Relaxed structures from a DFT study of an adlayer of Cp on Si-terminated TiSi(210) (axes b < c < a)

They can include metastable forms and reference structures, such as a clean host or a free molecule. Learned potentials proposed many of the starting structures, and made any amorphous part.

A slab (C25H25Si64Ti64), relaxed in rev-vdW-DF2 with the first 72 atoms held:
178
Lattice="13.9654 0 0 -0.3216 13.9617 0 0 0 27.5" pbc="T T F"
Si 6.966 1.031 6
Si 13.211 1.752 6
Si 3.394 4.522 6
Si 9.639 5.242 6
Si -0.178 8.012 6
Si 6.067 8.733 6
Si 10.216 11.503 6
Si 2.496 12.223 6
Ti 4.547 0.161 6.142
Ti 8.825 2.804 6.142
Ti 0.975 3.652 6.142
Ti 5.253 6.295 6.142
Ti 11.369 7.142 6.142
Ti 1.682 9.785 6.142
Ti 7.797 10.633 6.142
Ti 12.075 13.275 6.142
Ti 1.365 0.478 6.636
Ti 5.644 3.121 6.636
Ti 11.759 3.969 6.636
Ti 2.072 6.612 6.636
Ti 8.187 7.459 6.636
Ti 12.466 10.102 6.636
Ti 4.616 10.95 6.636
Ti 8.894 13.593 6.636
Si 10.945 1.531 6.778
Si 3.225 2.251 6.778
Si 7.373 5.021 6.778
Si 13.618 5.742 6.778
Si 3.802 8.511 6.778
Si 10.047 9.232 6.778
Si 0.23 12.002 6.778
Si 6.475 12.723 6.778
Si 1.505 2.589 8.426
Si 7.75 3.309 8.426
Si 11.899 6.079 8.426
Si 4.179 6.8 8.426
Si 8.327 9.57 8.426
Si 0.607 10.29 8.426
Si 4.755 13.06 8.426
Si 11.001 13.781 8.426
Ti 6.936 0.871 8.568
Ti 13.052 1.719 8.568
Ti 3.365 4.362 8.568
Ti 9.48 5.209 8.568
Ti 13.758 7.852 8.568
Ti 5.908 8.7 8.568
Ti 10.186 11.343 8.568
Ti 2.336 12.19 8.568
Ti 3.755 1.188 9.062
Ti 9.87 2.036 9.062
Ti 0.183 4.679 9.062
Ti 6.298 5.526 9.062
Ti 10.577 8.169 9.062
Ti 2.727 9.017 9.062
Ti 7.005 11.66 9.062
Ti 13.12 12.507 9.062
Si 1.336 0.318 9.204
Si 5.484 3.088 9.204
Si 11.73 3.809 9.204
Si 1.913 6.579 9.204
Si 8.158 7.299 9.204
Si 12.306 10.069 9.204
Si 4.586 10.79 9.204
Si 8.735 13.559 9.204
Si 13.582 0.656 10.852
Si 5.862 1.377 10.852
Si 10.01 4.146 10.852
Si 2.29 4.867 10.852
Si 6.438 7.637 10.852
Si 12.683 8.357 10.852
Si 2.866 11.127 10.852
Si 9.112 11.848 10.852
Ti 1.448 2.447 11.043
Ti 7.588 3.264 11.011
Ti 11.836 5.941 11.046
Ti 8.27 9.421 11.042
Ti 0.447 10.248 11.008
Ti 4.726 12.895 11
Ti 10.858 13.722 11.044
Ti 4.042 6.741 11.063
Ti 8.754 6.272 11.426
Ti 11.265 10.623 11.417
Ti 1.58 13.224 11.438
Ti 7.983 0.123 11.469
Ti 12.264 2.752 11.478
Ti 4.425 3.606 11.479
Ti 0.844 7.124 11.465
Ti 5.125 9.733 11.483
Si 3.626 1.136 11.59
Si 9.807 1.896 11.605
Si 2.671 8.889 11.615
Si 13.132 12.357 11.743
Si 0.014 4.685 11.754
Si 6.318 5.367 11.777
Si 10.433 8.17 11.785
Si 6.847 11.655 11.766
Ti 13.551 0.556 13.342
Ti 9.996 3.967 13.337
Ti 2.183 4.85 13.346
Ti 9.024 11.819 13.341
Ti 5.702 1.346 13.353
Ti 6.41 7.519 13.367
Ti 12.583 8.297 13.377
Ti 2.874 10.979 13.352
Si 3.62 13.447 13.403
Si 8.158 2.168 13.479
Si 0.356 3.014 13.521
Si 1.026 9.197 13.498
Si 7.203 9.993 13.514
Si 11.461 12.632 13.527
Si 4.645 5.654 13.594
Si 10.789 6.428 13.586
Ti 10.383 0.748 13.72
Ti 2.462 1.669 13.698
Ti 3.269 7.762 13.739
Si 8.428 5.989 13.929
Si 11.1 10.3 13.929
Si 1.351 13.214 14.021
Si 12.04 2.599 14.09
Si 4.25 3.37 14.085
Si 0.832 6.903 14.065
Si 4.935 9.604 14.102
Si 7.64 13.827 14.075
Ti 9.235 8.57 14.413
Ti 13.647 11.274 14.409
Ti 12.916 5.104 14.527
Ti 5.611 12.185 14.478
Ti 6.757 4.082 14.562
H 6.809 7.961 16.144
H 7.73 10.491 16.209
H 3.543 13.825 16.189
C 7.849 8.263 16.268
C 8.318 9.6 16.337
H 3.339 11.114 16.286
C 4.356 13.121 16.347
H 8 1.896 16.382
C 12.471 11.579 16.45
C 4.243 11.708 16.383
H 11.423 11.856 16.443
H 5.28 2.09 16.469
C 7.41 2.803 16.493
C 5.997 2.903 16.517
H 0.279 3.047 16.516
H 8.959 6.337 16.54
C 8.975 7.414 16.462
H 12.492 9.334 16.475
H 1.203 9.593 16.534
C 13.038 10.269 16.464
C 0.483 10.408 16.507
C 0.782 11.794 16.531
C 13.527 12.515 16.485
H 13.42 13.597 16.496
H 6.455 0.483 16.629
C 13.663 3.965 16.558
C 7.945 4.104 16.639
C 12.247 4.055 16.621
C 0.222 5.277 16.577
H 1.276 5.539 16.573
C 13.096 6.189 16.638
C 10.119 8.228 16.639
C 9.705 9.577 16.58
C 5.532 11.17 16.645
H 1.761 12.243 16.64
C 5.713 13.453 16.558
H 11.556 3.221 16.692
C 5.655 4.273 16.678
H 9.007 4.332 16.683
C 11.897 5.425 16.658
H 10.889 5.807 16.732
H 13.186 7.268 16.709
C 6.443 12.254 16.742
H 4.65 4.678 16.758
C 6.855 5.014 16.755
H 11.123 7.875 16.838
H 5.746 10.12 16.813
H 10.325 10.443 16.753
H 6.91 6.079 16.937
H 7.503 12.212 16.974

A slab (C25H25Si64Ti64), relaxed in rev-vdW-DF2 with the first 72 atoms held:
178
Lattice="13.9654 0 0 -0.3216 13.9617 0 0 0 27.5" pbc="T T F"
Si 6.966 1.031 6
Si 13.211 1.752 6
Si 3.394 4.522 6
Si 9.639 5.242 6
Si -0.178 8.012 6
Si 6.067 8.733 6
Si 10.216 11.503 6
Si 2.496 12.223 6
Ti 4.547 0.161 6.142
Ti 8.825 2.804 6.142
Ti 0.975 3.652 6.142
Ti 5.253 6.295 6.142
Ti 11.369 7.142 6.142
Ti 1.682 9.785 6.142
Ti 7.797 10.633 6.142
Ti 12.075 13.275 6.142
Ti 1.365 0.478 6.636
Ti 5.644 3.121 6.636
Ti 11.759 3.969 6.636
Ti 2.072 6.612 6.636
Ti 8.187 7.459 6.636
Ti 12.466 10.102 6.636
Ti 4.616 10.95 6.636
Ti 8.894 13.593 6.636
Si 10.945 1.531 6.778
Si 3.225 2.251 6.778
Si 7.373 5.021 6.778
Si 13.618 5.742 6.778
Si 3.802 8.511 6.778
Si 10.047 9.232 6.778
Si 0.23 12.002 6.778
Si 6.475 12.723 6.778
Si 1.505 2.589 8.426
Si 7.75 3.309 8.426
Si 11.899 6.079 8.426
Si 4.179 6.8 8.426
Si 8.327 9.57 8.426
Si 0.607 10.29 8.426
Si 4.755 13.06 8.426
Si 11.001 13.781 8.426
Ti 6.936 0.871 8.568
Ti 13.052 1.719 8.568
Ti 3.365 4.362 8.568
Ti 9.48 5.209 8.568
Ti 13.758 7.852 8.568
Ti 5.908 8.7 8.568
Ti 10.186 11.343 8.568
Ti 2.336 12.19 8.568
Ti 3.755 1.188 9.062
Ti 9.87 2.036 9.062
Ti 0.183 4.679 9.062
Ti 6.298 5.526 9.062
Ti 10.577 8.169 9.062
Ti 2.727 9.017 9.062
Ti 7.005 11.66 9.062
Ti 13.12 12.507 9.062
Si 1.336 0.318 9.204
Si 5.484 3.088 9.204
Si 11.73 3.809 9.204
Si 1.913 6.579 9.204
Si 8.158 7.299 9.204
Si 12.306 10.069 9.204
Si 4.586 10.79 9.204
Si 8.735 13.559 9.204
Si 13.582 0.656 10.852
Si 5.862 1.377 10.852
Si 10.01 4.146 10.852
Si 2.29 4.867 10.852
Si 6.438 7.637 10.852
Si 12.683 8.357 10.852
Si 2.866 11.127 10.852
Si 9.112 11.848 10.852
Ti 1.447 2.445 11.045
Ti 7.619 3.237 11.043
Ti 11.866 5.912 10.995
Ti 4.041 6.735 11.036
Ti 0.442 10.254 11.032
Ti 10.834 13.741 11.012
Ti 8.265 9.436 11.055
Ti 4.682 12.924 11.054
Ti 8.018 0.162 11.444
Ti 12.308 2.777 11.441
Ti 4.445 3.637 11.42
Ti 8.723 6.246 11.441
Ti 0.846 7.107 11.451
Ti 5.133 9.739 11.465
Ti 11.228 10.577 11.498
Ti 1.557 13.224 11.49
Si 10.443 8.126 11.591
Si 2.674 8.878 11.598
Si 13.057 12.378 11.608
Si 6.32 5.362 11.739
Si 3.591 1.19 11.796
Si 9.883 1.894 11.782
Si 0.037 4.683 11.77
Si 6.837 11.676 11.766
Ti 13.562 0.513 13.346
Ti 2.208 4.819 13.344
Ti 6.404 7.532 13.333
Ti 12.547 8.337 13.342
Ti 2.837 10.961 13.338
Ti 5.759 1.319 13.36
Ti 9.971 4.052 13.374
Si 10.747 6.494 13.378
Ti 8.992 11.8 13.374
Si 11.43 12.641 13.436
Si 0.372 3.009 13.542
Si 4.639 5.632 13.513
Si 1.048 9.132 13.535
Si 8.193 2.183 13.574
Si 7.173 9.989 13.556
Si 3.643 13.438 13.596
Ti 3.244 7.712 13.706
Ti 9.324 8.702 13.722
Ti 13.659 11.224 13.718
Si 4.253 3.285 13.932
Si 12.036 2.669 13.99
Si 8.493 6.266 14.03
Si 0.838 6.827 14.035
Si 7.493 13.812 13.983
Si 4.885 9.555 14.062
Si 1.344 13.06 14.099
Si 11.199 10.372 14.172
Ti 10.435 0.676 14.441
Ti 6.819 4.293 14.406
Ti 12.763 5.261 14.437
Ti 2.35 1.607 14.564
Ti 5.655 12.023 14.577
H 11.122 7.457 16.069
H 10.288 4.893 16.228
C 11.751 6.587 16.236
H 11.743 12.603 16.239
H 0.125 2.809 16.276
C 11.315 5.235 16.313
H 9.084 12.405 16.304
C 11.055 13.436 16.348
H 6.336 2.071 16.416
C 1.045 2.273 16.448
C 6.531 3.14 16.435
C 5.565 4.188 16.427
H 3.257 11.641 16.441
C 9.643 13.336 16.367
H 0.411 0.122 16.517
C 11.727 0.83 16.515
C 1.194 0.872 16.546
C 7.813 3.746 16.51
H 4.49 4.083 16.456
C 6.252 5.426 16.484
H 5.793 6.412 16.488
C 13.144 6.614 16.476
H 13.759 7.508 16.532
C 4.336 11.757 16.528
C 9.44 0.688 16.568
H 12.729 1.227 16.585
C 2.322 2.868 16.582
H 8.756 3.223 16.551
H 2.521 3.936 16.571
C 12.446 4.435 16.631
C 7.636 5.151 16.556
H 5.025 9.629 16.608
C 5.27 10.687 16.572
C 5.069 12.97 16.645
H 4.993 0.013 16.663
C 2.567 0.593 16.742
H 8.402 0.978 16.685
C 10.532 1.581 16.652
C 13.582 5.284 16.705
H 8.418 5.893 16.683
H 7.497 10.663 16.749
C 6.572 11.233 16.692
C 3.269 1.823 16.763
C 6.44 12.639 16.756
H 10.483 2.644 16.852
H 12.418 3.384 16.883
H 0.632 4.986 16.941
H 7.238 13.339 16.937
H 2.658 13.569 16.902
H 4.327 1.95 16.953

A slab (C30H30Si64Ti64), relaxed in rev-vdW-DF2 with the first 72 atoms held:
188
Lattice="13.9654 0 0 -0.3216 13.9617 0 0 0 27.5" pbc="T T F"
Si 6.966 1.031 6
Si 13.211 1.752 6
Si 3.394 4.522 6
Si 9.639 5.242 6
Si -0.178 8.012 6
Si 6.067 8.733 6
Si 10.216 11.503 6
Si 2.496 12.223 6
Ti 4.547 0.161 6.142
Ti 8.825 2.804 6.142
Ti 0.975 3.652 6.142
Ti 5.253 6.295 6.142
Ti 11.369 7.142 6.142
Ti 1.682 9.785 6.142
Ti 7.797 10.633 6.142
Ti 12.075 13.275 6.142
Ti 1.365 0.478 6.636
Ti 5.644 3.121 6.636
Ti 11.759 3.969 6.636
Ti 2.072 6.612 6.636
Ti 8.187 7.459 6.636
Ti 12.466 10.102 6.636
Ti 4.616 10.95 6.636
Ti 8.894 13.593 6.636
Si 10.945 1.531 6.778
Si 3.225 2.251 6.778
Si 7.373 5.021 6.778
Si 13.618 5.742 6.778
Si 3.802 8.511 6.778
Si 10.047 9.232 6.778
Si 0.23 12.002 6.778
Si 6.475 12.723 6.778
Si 1.505 2.589 8.426
Si 7.75 3.309 8.426
Si 11.899 6.079 8.426
Si 4.179 6.8 8.426
Si 8.327 9.57 8.426
Si 0.607 10.29 8.426
Si 4.755 13.06 8.426
Si 11.001 13.781 8.426
Ti 6.936 0.871 8.568
Ti 13.052 1.719 8.568
Ti 3.365 4.362 8.568
Ti 9.48 5.209 8.568
Ti 13.758 7.852 8.568
Ti 5.908 8.7 8.568
Ti 10.186 11.343 8.568
Ti 2.336 12.19 8.568
Ti 3.755 1.188 9.062
Ti 9.87 2.036 9.062
Ti 0.183 4.679 9.062
Ti 6.298 5.526 9.062
Ti 10.577 8.169 9.062
Ti 2.727 9.017 9.062
Ti 7.005 11.66 9.062
Ti 13.12 12.507 9.062
Si 1.336 0.318 9.204
Si 5.484 3.088 9.204
Si 11.73 3.809 9.204
Si 1.913 6.579 9.204
Si 8.158 7.299 9.204
Si 12.306 10.069 9.204
Si 4.586 10.79 9.204
Si 8.735 13.559 9.204
Si 13.582 0.656 10.852
Si 5.862 1.377 10.852
Si 10.01 4.146 10.852
Si 2.29 4.867 10.852
Si 6.438 7.637 10.852
Si 12.683 8.357 10.852
Si 2.866 11.127 10.852
Si 9.112 11.848 10.852
Ti 7.588 3.266 11.005
Ti 11.825 5.948 11.049
Ti 4.042 6.732 11.046
Ti 8.261 9.429 11.039
Ti 0.474 10.217 11.043
Ti 4.714 12.9 11.001
Ti 10.86 13.716 11.036
Ti 1.44 2.455 11.053
Ti 8.746 6.272 11.425
Ti 0.875 7.149 11.431
Ti 5.163 9.757 11.43
Ti 11.268 10.624 11.413
Ti 1.582 13.229 11.442
Ti 7.987 0.128 11.452
Ti 12.268 2.757 11.463
Ti 4.424 3.61 11.479
Si 3.619 1.146 11.596
Si 9.816 1.895 11.593
Si 13.143 12.342 11.741
Si 0.007 4.698 11.762
Si 6.322 5.368 11.774
Si 10.411 8.183 11.784
Si 2.742 8.865 11.78
Si 6.846 11.672 11.756
Ti 13.538 0.543 13.333
Ti 9.978 3.965 13.335
Ti 9.007 11.809 13.34
Ti 5.699 1.359 13.357
Si 8.155 2.156 13.422
Ti 2.159 4.82 13.352
Ti 6.392 7.527 13.36
Ti 12.554 8.298 13.355
Ti 2.808 11.025 13.377
Si 3.604 13.466 13.412
Si 0.33 3.009 13.55
Si 4.627 5.655 13.521
Si 7.161 10.006 13.503
Si 11.444 12.608 13.5
Si 10.743 6.445 13.577
Si 1.016 9.162 13.566
Ti 10.361 0.715 13.694
Ti 2.454 1.688 13.711
Si 8.399 5.991 13.93
Si 0.614 6.806 13.939
Si 11.05 10.264 13.921
Si 4.859 9.617 13.97
Si 1.331 13.217 14.032
Si 12.01 2.556 14.054
Si 4.258 3.386 14.098
Si 7.629 13.825 14.06
Ti 3.206 7.663 14.421
Ti 9.136 8.551 14.44
Ti 13.594 11.264 14.428
Ti 5.61 12.184 14.462
Ti 6.787 4.055 14.569
Ti 12.764 5.027 14.575
H 6.184 1.53 16.018
H 4.423 0.352 16.214
H 8.773 2.331 16.184
H 1.952 5.504 16.205
H 4.58 5.567 16.188
H 6.859 9.681 16.152
H 3.084 11.831 16.161
C 6.538 2.514 16.287
C 2.547 6.404 16.31
C 3.953 6.429 16.331
H 7.17 7.028 16.264
C 7.791 9.168 16.317
C 4.133 12.081 16.302
C 4.673 13.397 16.341
C 7.893 2.939 16.374
H 10.412 4.476 16.378
C 7.953 7.77 16.358
H 11.221 11.086 16.445
C 12.297 11.195 16.433
C 11.47 4.668 16.504
C 2.088 7.739 16.505
C 4.383 7.756 16.536
H 13.069 9.082 16.475
C 9.055 9.775 16.493
C 13.265 10.151 16.477
H 9.246 10.845 16.52
C 12.98 12.436 16.477
H 12.518 13.421 16.454
H 12.301 2.588 16.578
C 12.472 3.66 16.556
C 9.326 7.5 16.569
H 1.064 8.083 16.575
H 5.41 8.082 16.648
C 3.225 8.568 16.642
H 1.522 10.247 16.64
C 0.578 10.762 16.564
C 5.191 11.174 16.582
C 0.398 12.166 16.578
C 6.057 13.286 16.63
C 5.706 3.596 16.673
C 13.73 4.292 16.707
C 12.116 5.925 16.651
H 9.762 6.521 16.69
H 11.667 6.906 16.675
C 10.012 8.736 16.652
H 5.093 10.112 16.74
H 1.179 12.91 16.699
H 7.09 0.124 16.79
H 4.628 3.55 16.804
H 0.722 3.781 16.778
C 7.883 4.293 16.78
C 13.5 5.685 16.786
C 6.377 11.924 16.766
H 11.066 8.871 16.863
H 3.215 9.628 16.857
C 6.543 4.698 16.965
H 8.741 4.913 16.994
H 0.269 6.443 16.998
H 7.356 11.545 17.026
H 6.227 5.659 17.357

A slab (C30H30Si64Ti64), relaxed in rev-vdW-DF2 with the first 72 atoms held:
188
Lattice="13.9654 0 0 -0.3216 13.9617 0 0 0 27.5" pbc="T T F"
Si 6.966 1.031 6
Si 13.211 1.752 6
Si 3.394 4.522 6
Si 9.639 5.242 6
Si -0.178 8.012 6
Si 6.067 8.733 6
Si 10.216 11.503 6
Si 2.496 12.223 6
Ti 4.547 0.161 6.142
Ti 8.825 2.804 6.142
Ti 0.975 3.652 6.142
Ti 5.253 6.295 6.142
Ti 11.369 7.142 6.142
Ti 1.682 9.785 6.142
Ti 7.797 10.633 6.142
Ti 12.075 13.275 6.142
Ti 1.365 0.478 6.636
Ti 5.644 3.121 6.636
Ti 11.759 3.969 6.636
Ti 2.072 6.612 6.636
Ti 8.187 7.459 6.636
Ti 12.466 10.102 6.636
Ti 4.616 10.95 6.636
Ti 8.894 13.593 6.636
Si 10.945 1.531 6.778
Si 3.225 2.251 6.778
Si 7.373 5.021 6.778
Si 13.618 5.742 6.778
Si 3.802 8.511 6.778
Si 10.047 9.232 6.778
Si 0.23 12.002 6.778
Si 6.475 12.723 6.778
Si 1.505 2.589 8.426
Si 7.75 3.309 8.426
Si 11.899 6.079 8.426
Si 4.179 6.8 8.426
Si 8.327 9.57 8.426
Si 0.607 10.29 8.426
Si 4.755 13.06 8.426
Si 11.001 13.781 8.426
Ti 6.936 0.871 8.568
Ti 13.052 1.719 8.568
Ti 3.365 4.362 8.568
Ti 9.48 5.209 8.568
Ti 13.758 7.852 8.568
Ti 5.908 8.7 8.568
Ti 10.186 11.343 8.568
Ti 2.336 12.19 8.568
Ti 3.755 1.188 9.062
Ti 9.87 2.036 9.062
Ti 0.183 4.679 9.062
Ti 6.298 5.526 9.062
Ti 10.577 8.169 9.062
Ti 2.727 9.017 9.062
Ti 7.005 11.66 9.062
Ti 13.12 12.507 9.062
Si 1.336 0.318 9.204
Si 5.484 3.088 9.204
Si 11.73 3.809 9.204
Si 1.913 6.579 9.204
Si 8.158 7.299 9.204
Si 12.306 10.069 9.204
Si 4.586 10.79 9.204
Si 8.735 13.559 9.204
Si 13.582 0.656 10.852
Si 5.862 1.377 10.852
Si 10.01 4.146 10.852
Si 2.29 4.867 10.852
Si 6.438 7.637 10.852
Si 12.683 8.357 10.852
Si 2.866 11.127 10.852
Si 9.112 11.848 10.852
Ti 1.444 2.451 11.048
Ti 7.594 3.263 10.994
Ti 11.858 5.917 11.013
Ti 4.037 6.737 11.029
Ti 8.266 9.431 11.033
Ti 0.471 10.22 11.045
Ti 4.683 12.925 11.049
Ti 10.869 13.713 11.053
Ti 7.994 0.14 11.444
Ti 4.436 3.635 11.432
Ti 8.715 6.243 11.449
Ti 0.878 7.153 11.408
Ti 5.161 9.76 11.414
Ti 1.609 13.253 11.443
Ti 12.277 2.767 11.49
Ti 11.24 10.584 11.47
Si 9.837 1.898 11.591
Si 10.436 8.113 11.59
Si 6.318 5.367 11.74
Si 6.837 11.68 11.742
Si 3.606 1.195 11.787
Si 0.028 4.706 11.777
Si 2.737 8.861 11.772
Si 13.143 12.336 11.768
Ti 6.399 7.543 13.328
Ti 12.488 8.336 13.332
Ti 8.998 11.814 13.339
Ti 13.546 0.533 13.359
Ti 5.762 1.331 13.379
Si 8.183 2.159 13.377
Ti 9.987 3.983 13.355
Ti 2.188 4.839 13.371
Si 10.732 6.465 13.438
Ti 2.804 11.007 13.359
Si 0.351 3.021 13.525
Si 4.653 5.654 13.459
Si 7.151 9.992 13.487
Si 0.983 9.153 13.564
Si 11.456 12.623 13.56
Si 3.637 13.445 13.609
Ti 10.402 0.752 13.712
Ti 9.256 8.646 13.69
Si 0.536 6.766 13.866
Si 4.82 9.562 13.928
Si 4.333 3.368 13.985
Si 8.441 6.228 14.038
Si 1.282 13.012 13.962
Si 12.055 2.603 14.128
Si 11.056 10.34 14.077
Si 7.654 13.861 14.051
Ti 3.141 7.613 14.331
Ti 2.425 1.681 14.437
Ti 6.897 4.157 14.415
Ti 5.775 12.075 14.482
Ti 12.624 5.14 14.615
Ti 13.514 11.129 14.621
H 2.297 5.155 15.89
H 0.025 0.984 16.13
H 6.373 1.712 16.144
H 8.964 2.457 16.081
H 4.9 5.842 16.076
C 2.701 6.152 16.067
C 8.118 3.12 16.245
H 0.761 3.542 16.201
C 4.066 6.503 16.219
H 10.405 6.606 16.214
C 1.044 1.333 16.282
C 1.413 2.697 16.341
C 6.755 2.721 16.274
C 1.935 7.321 16.324
H 6.627 9.72 16.331
H 10.482 3.871 16.434
C 11.269 5.981 16.424
H 0.859 7.354 16.372
C 6.289 10.748 16.426
H 8.227 11.857 16.423
C 2.223 0.561 16.505
C 8.163 4.511 16.503
C 11.303 4.567 16.519
C 4.145 7.872 16.545
C 7.141 11.875 16.477
C 2.79 2.773 16.599
C 5.977 3.868 16.586
H 9.036 5.134 16.606
C 12.579 6.46 16.64
C 2.826 8.386 16.597
H 11.723 9.442 16.627
C 12.496 10.204 16.636
H 4.057 10.591 16.574
C 4.947 11.204 16.552
H 11.317 12.109 16.642
C 6.331 13.029 16.648
H 1.961 13.444 16.587
C 3.306 1.461 16.683
C 6.849 4.975 16.707
H 12.86 7.507 16.652
H 5.058 8.421 16.747
H 0.406 9.017 16.718
C -0.075 9.979 16.69
C 12.28 11.606 16.663
C 13.541 12.236 16.749
C 4.977 12.611 16.682
H 7.027 0.071 16.804
H 3.314 3.699 16.772
H 4.925 3.872 16.802
C 12.626 4.176 16.822
H 2.536 9.399 16.847
C 0.58 11.232 16.761
H 4.108 13.238 16.82
H 4.339 1.21 16.894
C 13.424 5.343 16.89
H 1.651 11.39 16.852
H -0.27 13.295 16.87
H 12.936 3.158 17.027
H 6.596 5.997 16.968
H 0.504 5.385 17.173

A slab (C30H30Si64Ti64), relaxed in rev-vdW-DF2 with the first 72 atoms held:
188
Lattice="13.9654 0 0 -0.3216 13.9617 0 0 0 27.5" pbc="T T F"
Si 6.966 1.031 6
Si 13.211 1.752 6
Si 3.394 4.522 6
Si 9.639 5.242 6
Si -0.178 8.012 6
Si 6.067 8.733 6
Si 10.216 11.503 6
Si 2.496 12.223 6
Ti 4.547 0.161 6.142
Ti 8.825 2.804 6.142
Ti 0.975 3.652 6.142
Ti 5.253 6.295 6.142
Ti 11.369 7.142 6.142
Ti 1.682 9.785 6.142
Ti 7.797 10.633 6.142
Ti 12.075 13.275 6.142
Ti 1.365 0.478 6.636
Ti 5.644 3.121 6.636
Ti 11.759 3.969 6.636
Ti 2.072 6.612 6.636
Ti 8.187 7.459 6.636
Ti 12.466 10.102 6.636
Ti 4.616 10.95 6.636
Ti 8.894 13.593 6.636
Si 10.945 1.531 6.778
Si 3.225 2.251 6.778
Si 7.373 5.021 6.778
Si 13.618 5.742 6.778
Si 3.802 8.511 6.778
Si 10.047 9.232 6.778
Si 0.23 12.002 6.778
Si 6.475 12.723 6.778
Si 1.505 2.589 8.426
Si 7.75 3.309 8.426
Si 11.899 6.079 8.426
Si 4.179 6.8 8.426
Si 8.327 9.57 8.426
Si 0.607 10.29 8.426
Si 4.755 13.06 8.426
Si 11.001 13.781 8.426
Ti 6.936 0.871 8.568
Ti 13.052 1.719 8.568
Ti 3.365 4.362 8.568
Ti 9.48 5.209 8.568
Ti 13.758 7.852 8.568
Ti 5.908 8.7 8.568
Ti 10.186 11.343 8.568
Ti 2.336 12.19 8.568
Ti 3.755 1.188 9.062
Ti 9.87 2.036 9.062
Ti 0.183 4.679 9.062
Ti 6.298 5.526 9.062
Ti 10.577 8.169 9.062
Ti 2.727 9.017 9.062
Ti 7.005 11.66 9.062
Ti 13.12 12.507 9.062
Si 1.336 0.318 9.204
Si 5.484 3.088 9.204
Si 11.73 3.809 9.204
Si 1.913 6.579 9.204
Si 8.158 7.299 9.204
Si 12.306 10.069 9.204
Si 4.586 10.79 9.204
Si 8.735 13.559 9.204
Si 13.582 0.656 10.852
Si 5.862 1.377 10.852
Si 10.01 4.146 10.852
Si 2.29 4.867 10.852
Si 6.438 7.637 10.852
Si 12.683 8.357 10.852
Si 2.866 11.127 10.852
Si 9.112 11.848 10.852
Ti 1.446 2.449 11.045
Ti 7.615 3.243 11.036
Ti 11.827 5.946 11.042
Ti 4.025 6.751 11.041
Ti 0.442 10.257 11.002
Ti 4.72 12.893 11.009
Ti 10.865 13.701 11.036
Ti 8.262 9.432 11.056
Ti 8.013 0.149 11.41
Ti 12.315 2.787 11.416
Ti 0.849 7.122 11.446
Ti 11.263 10.627 11.433
Ti 4.413 3.591 11.478
Ti 8.717 6.247 11.476
Ti 5.131 9.739 11.485
Ti 1.565 13.224 11.456
Si 3.619 1.129 11.591
Si 2.679 8.892 11.595
Si 9.905 1.862 11.745
Si 0.018 4.7 11.74
Si 6.256 5.368 11.651
Si 10.417 8.181 11.792
Si 6.844 11.673 11.781
Si 13.125 12.356 11.771
Ti 13.544 0.565 13.344
Ti 9.958 4.022 13.332
Ti 2.158 4.861 13.343
Ti 6.43 7.487 13.346
Ti 5.695 1.389 13.352
Ti 12.581 8.328 13.381
Si 1.042 9.176 13.405
Ti 2.861 10.982 13.36
Ti 8.991 11.795 13.359
Si 3.595 13.465 13.427
Si 8.202 2.114 13.46
Si 0.333 3.023 13.519
Si 11.435 12.64 13.542
Si 4.625 5.662 13.559
Si 10.797 6.474 13.572
Si 7.178 9.984 13.554
Ti 2.42 1.649 13.686
Ti 3.254 7.745 13.708
Si 11.969 2.583 13.932
Ti 6.827 4.219 13.863
Si 7.405 13.74 13.912
Si 0.844 6.906 14.034
Si 11.045 10.295 13.957
Si 4.222 3.38 14.13
Si 8.513 6.072 14.073
Si 4.913 9.572 14.099
Si 1.301 13.187 14.062
Ti 12.924 5.158 14.435
Ti 13.64 11.15 14.405
Ti 10.262 0.656 14.456
Ti 9.152 8.581 14.568
Ti 5.487 12.108 14.59
H 5.969 1.66 15.546
C 5.704 2.726 15.716
H 7.744 3.606 16.087
H 13.234 8.622 16.091
H 2.954 11.444 16.053
H 3.992 0.088 16.183
C 6.66 3.707 16.166
H 1.743 9.663 16.238
C 13.473 9.674 16.231
H 6.927 9.821 16.243
C 4.414 3.107 16.328
H 7.011 7.169 16.325
C 0.816 10.224 16.327
C 3.931 11.832 16.306
C 7.813 9.24 16.43
H 10.906 12.436 16.378
H 8.28 12.842 16.379
C 4.314 13.198 16.38
C 10.427 13.4 16.446
C 9.034 13.614 16.436
C 9.125 1.049 16.537
H 3.598 2.402 16.491
H 12.792 2.832 16.494
C 12.872 3.91 16.465
H 1.127 4.195 16.5
C 0.129 4.629 16.503
H 10.74 4.637 16.46
C 11.805 4.852 16.479
C 12.377 6.148 16.541
C 7.864 7.832 16.45
C 12.544 10.727 16.469
C 11.394 0.693 16.552
H 12.467 0.855 16.605
H 8.163 1.546 16.594
C 10.383 1.692 16.609
C 13.785 6.008 16.572
H 11.827 7.077 16.569
H 11.474 10.612 16.564
C 0.682 11.608 16.606
H 10.534 2.753 16.746
H 0.541 6.812 16.683
C 9.211 7.45 16.696
C 9.112 9.746 16.659
H 9.379 10.796 16.734
C 5.043 11.042 16.696
C 13.276 11.92 16.679
H 9.575 6.435 16.816
C 9.981 8.634 16.823
H 5.026 9.966 16.84
H 1.474 12.322 16.796
C 5.67 13.245 16.775
H 12.88 12.901 16.904
H 6.576 0.18 16.957
C 5.974 4.64 16.991
C 6.121 11.918 16.97
C 4.634 4.279 17.097
H 11.031 8.689 17.085
H 7.096 11.623 17.342
H 6.439 5.491 17.484
H 3.868 4.817 17.654
